Relaxed structures: Bi2Te3 on MoO3

In the stack, the two sheets are strained by up to about 3% to share a cell.

The stack (Bi20Mo24O72Te30), relaxed in r2SCAN+rVV10:
146
Lattice="11.5852 0 0 -4.4113 14.4995 0 0 0 30.9537" pbc="T T F"
O 0.103 0.908 6.974
O 3.965 0.909 6.975
O 7.826 0.909 6.976
O -0.035 4.534 6.973
O 3.827 4.534 6.976
O 7.689 4.533 6.976
O -0.171 8.159 6.974
O 3.69 8.159 6.977
O 7.552 8.159 6.975
O -0.309 11.783 6.975
O 3.553 11.783 6.976
O 7.414 11.783 6.974
Mo 0.234 0.911 8.64
Mo 4.095 0.914 8.642
Mo 7.957 0.913 8.642
Mo 0.096 4.54 8.64
Mo 3.958 4.54 8.643
Mo 7.82 4.537 8.642
Mo -0.041 8.165 8.641
Mo 3.82 8.163 8.643
Mo 7.682 8.164 8.641
Mo -0.179 11.788 8.642
Mo 3.683 11.788 8.643
Mo 7.545 11.787 8.641
O 1.979 0.911 8.885
O 5.842 0.912 8.886
O 9.703 0.912 8.885
O 1.842 4.537 8.885
O 5.704 4.537 8.886
O 9.566 4.536 8.885
O -2.157 8.161 8.886
O 1.705 8.162 8.886
O 5.567 8.161 8.887
O -2.294 11.786 8.886
O 1.567 11.786 8.886
O 5.429 11.786 8.887
O -0.11 2.717 9.219
O 3.752 2.718 9.22
O 7.613 2.717 9.22
O -0.248 6.344 9.218
O 3.613 6.342 9.22
O 7.475 6.342 9.22
O -0.386 9.967 9.219
O 3.476 9.967 9.221
O 7.338 9.967 9.218
O -0.523 13.592 9.221
O 3.339 13.592 9.22
O 7.201 13.591 9.219
O -0.033 0.905 11.057
O 3.83 0.907 11.062
O 7.691 0.908 11.071
O -0.171 4.535 11.053
O 3.692 4.534 11.07
O 7.552 4.533 11.065
O -0.308 8.158 11.068
O 3.554 8.157 11.071
O 7.415 8.16 11.063
O -0.444 11.78 11.065
O 3.417 11.782 11.07
O 7.278 11.782 11.069
O 1.747 2.712 11.394
O 5.607 2.713 11.404
O 9.465 2.713 11.398
O 1.607 6.338 11.407
O 5.465 6.338 11.399
O 9.328 6.338 11.396
O -2.391 9.962 11.41
O 1.47 9.962 11.407
O 5.331 9.962 11.403
O -2.528 13.587 11.405
O 1.336 13.587 11.401
O 5.195 13.587 11.409
Mo -0.367 2.713 11.612
Mo 3.495 2.711 11.633
Mo 7.358 2.713 11.638
Mo -0.507 6.337 11.63
Mo 3.358 6.338 11.644
Mo 7.217 6.34 11.628
Mo -0.639 9.962 11.642
Mo 3.222 9.963 11.641
Mo 7.082 9.963 11.641
Mo -0.775 13.586 11.629
Mo 3.086 13.586 11.644
Mo 6.948 13.587 11.636
O -0.222 2.724 13.283
O 3.622 2.696 13.307
O 7.489 2.73 13.312
O -0.389 6.326 13.304
O 3.485 6.342 13.318
O 7.342 6.362 13.302
O -0.509 9.966 13.316
O 3.349 9.969 13.315
O 7.201 9.967 13.315
O -0.631 13.581 13.301
O 3.21 13.587 13.318
O 7.085 13.602 13.31
Te 6.991 1.153 16.406
Te -0.402 2.607 16.446
Te 3.799 4.07 16.414
Te 8 5.493 16.421
Te 0.609 6.97 16.418
Te 4.795 8.405 16.394
Te -2.601 9.859 16.404
Te 1.587 11.314 16.393
Te 5.775 12.754 16.405
Te -1.625 14.22 16.417
Bi 0.31 0.167 18.121
Bi 4.503 1.622 18.11
Bi 8.691 3.071 18.122
Bi 1.308 4.525 18.126
Bi 5.492 5.973 18.109
Bi -1.894 7.422 18.116
Bi 2.297 8.869 18.105
Bi 6.487 10.317 18.101
Bi -0.901 11.766 18.106
Bi 3.287 13.217 18.101
Te 9.429 0.649 20.194
Te 2.039 2.103 20.182
Te 6.229 3.553 20.188
Te -1.16 5.004 20.183
Te 3.036 6.456 20.18
Te 7.23 7.905 20.184
Te -0.164 9.356 20.177
Te 4.031 10.805 20.188
Te -3.364 12.25 20.186
Te 0.826 13.704 20.184
Bi 6.967 1.134 22.228
Bi -0.429 2.581 22.23
Bi 3.768 4.033 22.233
Bi 7.958 5.485 22.23
Bi 0.566 6.934 22.233
Bi 4.761 8.389 22.231
Bi -2.636 9.836 22.23
Bi 1.562 11.287 22.231
Bi 5.751 12.735 22.226
Bi -1.639 14.183 22.231
Te 0.28 0.147 23.937
Te 4.471 1.597 23.937
Te 8.667 3.046 23.937
Te 1.274 4.498 23.936
Te 5.468 5.945 23.937
Te -1.923 7.395 23.936
Te 2.268 8.845 23.936
Te 6.462 10.293 23.939
Te -0.932 11.746 23.937
Te 3.261 13.195 23.938
